Relaxed structures: I-42d AgInSe2(110) on P3221 SiO2(10-11)

2 cells of AgInSe2(110) on 3 of SiO2(10-11), with [1-1-1] along [2-1-1-3]; the film is strained by +1.1% and −3.1% in the plane and +0.7% along its normal. The learned potential PET-MAD placed the film on the substrate, for up to three pairs of terminations. DFT then relaxed up to 6 Å on each side of the interface, with the rest of the substrate held and the rest of the film rigid, and the same atoms of each slab alone.

The interface (22 Ag, 22 In, 108 O, 44 Se and 54 Si atoms), relaxed in r2SCAN+rVV10:
250
Lattice="2.437 6.8404 0 -12.185 6.8404 0 0 0 56" pbc="T T F"
O -8.968 6.982 6.634
O -4.094 6.982 6.634
O 0.78 6.982 6.634
O -6.568 5.485 6.781
O -1.694 5.485 6.781
O -9.005 12.325 6.781
Si -7.606 6.693 7.244
Si -2.732 6.693 7.244
Si 2.142 6.693 7.244
O -3.172 3.316 7.366
O -10.483 10.157 7.366
O -5.609 10.157 7.366
Si -6.869 4.304 7.824
Si -1.995 4.304 7.824
Si -9.306 11.144 7.824
O -11.675 7.887 7.978
O -6.801 7.887 7.978
O -1.927 7.887 7.978
Si -4.204 2.579 8.372
Si 0.67 2.579 8.372
O -5.615 3.442 8.388
O -0.741 3.442 8.388
Si -6.641 9.419 8.372
O -8.052 10.282 8.388
O -7.765 5.482 8.823
O -2.891 5.482 8.823
O -10.202 12.323 8.823
O -3.419 2.608 9.821
O -10.73 9.449 9.821
O -5.856 9.449 9.821
Si -8.576 5.924 10.213
Si -3.702 5.924 10.213
Si 1.172 5.924 10.213
O -8.772 7.538 10.192
O -3.898 7.538 10.192
O 0.976 7.538 10.192
O -5.158 5.261 10.414
O -0.284 5.261 10.414
O -7.595 12.101 10.414
Si -2.355 1.904 10.831
Si -9.666 8.745 10.831
Si -4.792 8.745 10.831
O -1.33 3.045 11.41
O -7.618 5.372 11.389
O -2.744 5.372 11.389
O -8.641 9.886 11.41
O -3.767 9.886 11.41
O -10.055 12.213 11.389
Si -6.179 4.657 11.537
Si -1.305 4.657 11.537
Si -8.616 11.497 11.537
O -10.51 8.105 12.046
O -5.636 8.105 12.046
O -0.762 8.105 12.046
O -5.636 5.041 13.005
O -0.762 5.041 13.005
O -8.073 11.881 13.005
Si -11.053 8.488 13.515
Si -6.179 8.488 13.515
Si -1.305 8.488 13.515
O -3.767 3.26 13.642
O 1.107 3.26 13.642
O -6.204 10.1 13.642
O -0.345 1.033 13.71
O -7.656 7.874 13.71
O -2.782 7.874 13.71
Si -4.701 4.455 14.186
Si 0.173 4.455 14.186
Si -7.138 11.295 14.186
O -8.641 5.65 14.731
O -3.767 5.65 14.731
O 1.107 5.65 14.731
O -10.093 7.877 14.663
O -5.219 7.877 14.663
O -0.345 7.877 14.663
Si -8.616 7.262 14.858
Si -3.742 7.262 14.858
Si 1.132 7.262 14.858
O -5.636 3.869 15.368
O -0.762 3.869 15.368
O -8.073 10.709 15.368
O -0.762 0.805 16.326
O -8.073 7.645 16.326
O -3.199 7.645 16.326
Si -6.179 4.253 16.836
Si -1.305 4.253 16.836
Si -8.616 11.093 16.836
O -2.782 3.638 17.031
O -6.204 5.864 16.963
O -1.33 5.864 16.963
O -10.093 10.478 17.031
O -5.219 10.478 17.031
O -8.641 12.705 16.963
Si -12.012 7.059 17.508
Si -7.138 7.059 17.508
Si -2.264 7.059 17.508
O -5.219 3.641 17.985
O -0.345 3.641 17.985
O -7.656 10.481 17.985
O -11.078 8.255 18.053
O -6.204 8.255 18.053
O -1.33 8.255 18.053
Si -3.742 3.026 18.18
Si -11.053 9.866 18.18
Si -6.179 9.866 18.18
O -8.073 6.474 18.69
O -3.199 6.474 18.69
O 1.675 6.474 18.69
O -3.199 3.41 19.648
O -10.51 10.25 19.648
O -5.636 10.25 19.648
Si 1.136 6.841 20.17
Si -8.575 6.877 20.164
Si -3.704 6.858 20.173
O -8.57 8.492 20.234
O -3.741 8.473 20.29
O -1.417 1.602 20.355
O -5.178 6.242 20.37
O -0.31 6.17 20.391
O -10.048 6.289 20.414
Si -9.519 9.67 20.781
Si -4.676 9.677 20.808
Si -2.328 2.823 20.884
O -7.61 6.266 21.303
O -2.736 6.273 21.33
O 2.142 6.272 21.294
O -8.585 10.871 21.304
O -6.175 4.021 21.366
O -1.366 4 21.402
Si -6.143 5.633 21.514
Si -8.589 12.471 21.519
Si -1.282 5.603 21.554
O -10.444 9.047 21.955
O -5.628 9.121 21.994
O -3.264 2.32 22.123
O -10.526 5.93 23.029
O -0.738 5.938 23.035
O -5.61 6.008 22.978
O 1.407 4.394 23.343
Si -10.914 9.63 23.379
Si -6.148 9.625 23.426
Si -3.703 2.647 23.65
O -5.989 11.231 23.555
O -0.282 2.455 23.688
O -7.671 9.226 23.692
O -3.85 4.235 23.849
Si 0.486 5.541 24.039
O -2.684 8.788 23.993
Si -9.363 5.597 24.083
O 1.439 6.848 24.142
Si -4.865 5.424 24.293
O -8.445 6.868 24.375
O -5.253 8.936 24.584
O -10.054 8.967 24.561
Si -1.104 1.498 24.687
O -2.624 2.052 24.722
O -3.904 6.631 24.813
Si -8.531 8.443 24.849
Si -3.86 8.218 24.921
O -5.912 4.994 25.402
O 0.006 5.142 25.49
O -7.65 11.955 25.515
Se -0.009 1.46 26.712
In -0.227 3.976 27.115
In -6.797 4.341 27.065
Se -2.671 4.806 27.136
Se -9.292 5.463 27.097
Ag -8.175 8.433 27.192
Se -3.619 8.708 27.154
Ag -1.653 6.927 28.017
Ag -5.516 7.697 28.574
Ag 1.304 7.361 28.834
In -8.377 10.939 28.957
Se 1.315 4.781 29.075
In -3.636 4.263 29.419
Se -6.046 5.229 29.385
Se -7.902 8.495 29.692
Se -0.818 8.562 29.755
Se -7.279 11.844 31.214
Se 0.097 1.449 31.293
Ag 0.319 4.059 31.437
Se -2.186 4.988 31.444
Se -4.755 8.365 31.356
In -9.623 7.564 31.466
Ag -7.268 4.131 31.557
In -2.345 7.54 31.56
In -1.035 0.8 33.585
Ag -3.449 4.243 33.588
Se -5.942 5.052 33.618
Se 1.369 5.052 33.618
In -5.909 7.641 33.585
Se -8.368 8.459 33.567
Se -1.057 8.459 33.567
Ag -8.323 11.084 33.588
Se 0.149 1.631 35.744
Se -4.725 8.471 35.744
In -7.125 4.219 35.775
In 0.186 4.219 35.775
Se -2.274 5.037 35.795
Ag -9.541 7.66 35.775
Ag -2.23 7.66 35.775
Se -7.148 11.877 35.795
In -3.472 4.22 37.95
Se -5.931 5.038 37.932
Se 1.38 5.038 37.932
In -8.346 11.061 37.95
Ag -1.012 0.823 37.953
Ag -5.886 7.664 37.953
Se -8.38 8.472 37.983
Se -1.069 8.472 37.983
Ag -7.105 4.24 40.14
Ag 0.206 4.24 40.14
Se -2.288 5.051 40.108
In -9.562 7.639 40.14
In -2.251 7.639 40.14
Se -7.162 11.891 40.108
Se 0.163 1.617 40.16
Se -4.711 8.457 40.16
In -1.035 0.8 42.314
Ag -3.449 4.243 42.318
Se -5.942 5.052 42.348
Se 1.369 5.052 42.348
In -5.909 7.641 42.314
Se -8.368 8.459 42.297
Se -1.057 8.459 42.297
Ag -8.323 11.084 42.318
Se 0.129 1.657 44.505
In -7.153 4.257 44.491
In 0.158 4.257 44.491
Se -2.311 5.02 44.528
Ag -9.56 7.662 44.495
Ag -2.249 7.662 44.495
Se -4.745 8.497 44.505
Se -7.185 11.86 44.528
Se -5.874 5.191 46.55
Se 1.437 5.191 46.55
In -3.519 4.094 46.655
Se -8.253 8.354 46.679
Se -0.942 8.354 46.679
In -8.393 10.934 46.655
Ag -0.68 1.043 46.962
Ag -5.554 7.884 46.962
Ag -0.08 3.857 48.144
Ag -4.954 10.698 48.144
In -10.085 7.428 48.227
In -2.774 7.428 48.227
Se -2.411 4.962 48.817
Se -7.285 11.802 48.817
Se 0.141 1.621 49.36
Se -4.733 8.462 49.36

The strained slab of I-42d AgInSe2(110) alone (22 Ag, 22 In and 44 Se atoms), relaxed in r2SCAN+rVV10:
88
Lattice="2.437 6.8404 0 -12.185 6.8404 0 0 0 35.84" pbc="T T F"
Se 0.148 1.707 6.506
Se -4.724 8.547 6.506
Se -2.382 5.055 7.067
Se -7.256 11.894 7.066
In -0.169 3.896 7.642
In -5.043 10.736 7.642
Ag -10.018 7.607 7.734
Ag -2.706 7.609 7.736
Ag -0.675 1.117 8.887
Ag -5.553 7.955 8.885
In -3.577 4.275 9.214
Se -5.975 5.268 9.209
Se 1.337 5.269 9.208
In -8.451 11.115 9.213
Se -8.221 8.527 9.324
Se -0.909 8.527 9.325
Se -2.298 5.076 11.349
Se -7.173 11.916 11.348
Se 0.185 1.635 11.366
Ag -7.096 4.267 11.384
Ag 0.216 4.269 11.382
In -9.528 7.656 11.393
In -2.217 7.657 11.393
Se -4.69 8.474 11.364
Se -8.357 8.51 13.537
Se -1.046 8.51 13.537
In -1.024 0.852 13.554
Ag -3.438 4.295 13.558
Se -5.932 5.103 13.588
Se 1.379 5.103 13.588
In -5.898 7.692 13.554
Ag -8.312 11.135 13.558
Se 0.16 1.682 15.713
In -7.114 4.271 15.745
In 0.197 4.271 15.745
Ag -9.531 7.712 15.745
Ag -2.22 7.712 15.745
Se -4.714 8.523 15.713
Se -2.263 5.088 15.765
Se -7.137 11.929 15.765
Ag -1.001 0.875 17.923
In -3.461 4.272 17.919
Se -5.92 5.09 17.901
Se 1.391 5.09 17.901
Ag -5.875 7.715 17.923
In -8.335 11.112 17.919
Se -8.369 8.523 17.953
Se -1.058 8.524 17.953
Se 0.174 1.668 20.13
Ag -7.094 4.292 20.11
Ag 0.217 4.292 20.11
Se -2.277 5.102 20.078
In -9.551 7.691 20.11
In -2.24 7.691 20.11
Se -4.7 8.509 20.13
Se -7.151 11.943 20.078
In -1.024 0.852 22.284
Ag -3.438 4.295 22.288
Se -5.932 5.103 22.318
Se 1.379 5.103 22.318
In -5.898 7.692 22.284
Se -8.357 8.51 22.266
Se -1.046 8.51 22.266
Ag -8.312 11.135 22.288
Se 0.14 1.708 24.475
In -7.143 4.309 24.461
In 0.169 4.309 24.461
Se -2.3 5.072 24.498
Ag -9.549 7.714 24.465
Ag -2.238 7.714 24.465
Se -4.734 8.549 24.475
Se -7.174 11.912 24.498
Se -5.863 5.243 26.52
Se 1.448 5.243 26.52
In -3.508 4.146 26.625
Se -8.243 8.405 26.649
Se -0.931 8.405 26.649
In -8.382 10.986 26.625
Ag -0.67 1.095 26.932
Ag -5.544 7.935 26.932
Ag -0.069 3.909 28.114
Ag -4.943 10.749 28.114
In -10.074 7.48 28.197
In -2.763 7.48 28.197
Se -2.4 5.013 28.787
Se -7.274 11.854 28.787
Se 0.151 1.673 29.33
Se -4.723 8.513 29.33

The interface (22 Ag, 22 In, 108 O, 44 Se and 54 Si atoms), relaxed in r2SCAN+rVV10:
250
Lattice="2.437 6.8404 0 -12.185 6.8404 0 0 0 57.6" pbc="T T F"
O -0.618 2.595 6.605
O -7.929 9.435 6.605
O -3.055 9.435 6.605
Si -1.241 3.105 7.899
Si -8.552 9.945 7.899
Si -3.678 9.945 7.899
O -6.097 4.836 8.098
O -1.223 4.836 8.098
O -8.534 11.677 8.098
O -2.802 2.795 8.286
O -10.113 9.635 8.286
O -5.239 9.635 8.286
Si -6.719 5.871 9.061
Si -1.845 5.871 9.061
Si -9.156 12.712 9.061
O -11.034 7.322 9.157
O -6.16 7.322 9.157
O -1.286 7.322 9.157
Si -3.779 2.146 9.348
O -0.416 2.668 9.294
Si -11.091 8.986 9.348
Si -6.216 8.986 9.348
O -7.727 9.509 9.294
O -2.853 9.509 9.294
O -8.015 5.514 9.903
O -3.141 5.514 9.903
O 1.733 5.514 9.903
O -3.243 2.411 10.855
O -10.554 9.251 10.855
O -5.68 9.251 10.855
Si -8.625 5.906 11.377
Si -3.751 5.906 11.377
Si 1.123 5.906 11.377
O -5.261 5.304 11.472
O -0.387 5.304 11.472
O -8.641 7.499 11.48
O -3.767 7.499 11.48
O 1.107 7.499 11.48
O -7.698 12.145 11.472
Si -2.279 1.862 12.006
Si -9.59 8.702 12.006
Si -4.716 8.702 12.006
O -7.673 5.252 12.493
O -2.799 5.252 12.493
O -10.11 12.092 12.493
O -1.33 3.045 12.552
O -8.641 9.886 12.552
O -3.767 9.886 12.552
Si -6.179 4.657 12.678
Si -1.305 4.657 12.678
Si -8.616 11.497 12.678
O -10.51 8.105 13.188
O -5.636 8.105 13.188
O -0.762 8.105 13.188
O -5.636 5.041 14.147
O -0.762 5.041 14.147
O -8.073 11.881 14.147
Si -11.053 8.488 14.656
Si -6.179 8.488 14.656
Si -1.305 8.488 14.656
O -3.767 3.26 14.783
O 1.107 3.26 14.783
O -6.204 10.1 14.783
O -0.345 1.033 14.851
O -7.656 7.874 14.851
O -2.782 7.874 14.851
Si -4.701 4.455 15.328
Si 0.173 4.455 15.328
Si -7.138 11.295 15.328
O -10.093 7.877 15.805
O -5.219 7.877 15.805
O -0.345 7.877 15.805
O -8.641 5.65 15.873
O -3.767 5.65 15.873
O 1.107 5.65 15.873
Si -8.616 7.262 16
Si -3.742 7.262 16
Si 1.132 7.262 16
O -5.636 3.869 16.51
O -0.762 3.869 16.51
O -8.073 10.709 16.51
O -0.762 0.805 17.468
O -8.073 7.645 17.468
O -3.199 7.645 17.468
Si -6.179 4.253 17.978
Si -1.305 4.253 17.978
Si -8.616 11.093 17.978
O -6.204 5.864 18.105
O -1.33 5.864 18.105
O -8.641 12.705 18.105
O -2.782 3.638 18.173
O -10.093 10.478 18.173
O -5.219 10.478 18.173
Si -12.012 7.059 18.65
Si -7.138 7.059 18.65
Si -2.264 7.059 18.65
O -5.219 3.641 19.126
O -0.345 3.641 19.126
O -7.656 10.481 19.126
O -11.078 8.255 19.195
O -6.204 8.255 19.195
O -1.33 8.255 19.195
Si -3.742 3.026 19.321
Si -11.053 9.866 19.321
Si -6.179 9.866 19.321
O -8.073 6.474 19.831
O -3.199 6.474 19.831
O 1.675 6.474 19.831
O -3.199 3.41 20.79
O -10.51 10.25 20.79
O -5.636 10.25 20.79
Si 1.112 6.982 21.23
O -1.194 1.729 21.334
O -0.367 6.416 21.33
Si -3.795 6.81 21.321
Si -8.515 6.932 21.318
O -8.425 8.556 21.296
O -4.014 8.389 21.518
O -5.165 6.018 21.613
O -10.081 6.51 21.56
Si -9.399 9.722 21.83
Si -2.148 2.917 21.917
Si -4.898 9.615 22.097
O -1.202 4.156 22.292
O -8.533 11.013 22.27
O -2.717 6.344 22.433
Si -1.253 5.742 22.515
O -7.6 6.273 22.469
O -6.347 3.922 22.632
O 1.996 6.322 22.575
Si -8.517 12.565 22.652
Si -6.183 5.516 22.789
O -10.267 9.106 23.01
O -2.917 2.296 23.179
O -5.887 9.141 23.302
O -0.438 6.131 23.859
O -10.61 6.027 24.162
Si 1.126 6.006 24.186
O -5.654 5.781 24.288
O 1.6 4.514 24.372
Si -10.794 9.74 24.397
O -0.176 2.573 24.473
O -3.366 4.466 24.537
Si -3.369 2.851 24.645
O -6.329 11.186 24.835
O -2.403 9.19 24.948
Si -6.113 9.583 24.89
O -3.577 6.955 25.235
Si -4.347 5.556 25.268
O 1.583 7.049 25.256
Si -9.632 5.569 25.439
O -9.886 9.128 25.503
O -8.632 6.792 25.641
O -7.362 8.941 25.64
Si -0.826 1.786 25.759
O -2.366 2.304 25.779
O -4.816 9.231 25.752
Si -3.431 8.416 25.924
Si -8.723 8.298 26.265
O 0.051 2.046 27.02
Se -8.468 11.945 27.23
Se -4.723 4.841 27.408
O -2.979 8.287 27.441
O -9.182 8.294 27.781
Ag -3.323 2.659 28.344
In -11.134 7.623 28.337
In -4.079 7.083 28.744
Se -6.448 8.02 28.722
Se 0.714 7.49 28.814
Ag -6.836 10.661 28.785
Se -0.641 3.988 30.74
In -7.673 7.015 30.725
Se -7.692 4.369 30.816
Se -10.245 7.339 30.761
In -0.289 6.539 30.893
Se -2.812 7.352 30.929
Ag -3.073 9.851 31.286
Ag -10.57 9.77 31.525
In -1.692 3.389 33.012
Ag -11.482 7.025 33.038
Se -6.705 7.795 33.007
In -6.547 10.385 32.961
Se -4.15 4.285 33.09
Ag -4.268 6.95 33.096
Se 0.634 7.636 33.059
Se -9.043 11.167 33.069
In -5.367 3.415 35.215
Se -0.516 4.233 35.197
Ag -7.781 6.858 35.219
Ag -0.47 6.858 35.219
Se -10.275 7.666 35.248
Se -2.964 7.666 35.248
In -10.242 10.255 35.215
Se -5.39 11.073 35.197
Ag -1.689 3.434 37.406
Se -4.183 4.245 37.374
In -11.458 6.834 37.406
In -4.147 6.834 37.406
Se -6.606 7.651 37.426
Se 0.705 7.651 37.426
Ag -6.563 10.275 37.406
Se -9.057 11.085 37.374
Ag -5.344 3.438 39.584
Se -0.527 4.246 39.613
In -7.804 6.835 39.58
In -0.493 6.835 39.58
Se -10.264 7.653 39.562
Se -2.953 7.653 39.562
Ag -10.218 10.278 39.584
Se -5.401 11.086 39.613
Se -6.62 7.665 41.739
Se 0.691 7.665 41.739
In -1.71 3.414 41.771
Se -4.169 4.231 41.791
Ag -11.437 6.854 41.771
Ag -4.126 6.854 41.771
In -6.584 10.254 41.771
Se -9.043 11.071 41.791
In -5.367 3.415 43.945
Se -0.516 4.233 43.927
Ag -7.781 6.858 43.949
Ag -0.47 6.858 43.949
In -10.242 10.255 43.945
Se -5.39 11.073 43.927
Se -10.275 7.666 43.978
Se -2.964 7.666 43.978
Ag -1.707 3.437 46.126
Se -4.204 4.271 46.136
In -11.486 6.871 46.122
In -4.175 6.871 46.122
Ag -6.581 10.277 46.126
Se -9.078 11.112 46.136
Se -6.644 7.634 46.158
Se 0.667 7.634 46.158
Se -10.206 7.806 48.181
Se -2.895 7.806 48.181
Se -0.401 4.128 48.31
In -7.851 6.709 48.285
In -0.54 6.709 48.285
Se -5.275 10.968 48.31
Ag -5.013 3.658 48.593
Ag -9.887 10.498 48.593
Ag -4.412 6.472 49.775
Ag -9.286 13.312 49.775
In -2.232 3.203 49.858
In -7.106 10.043 49.858
Se -6.744 7.576 50.447
Se 0.568 7.576 50.447
Se -4.192 4.236 50.991
Se -9.066 11.076 50.991
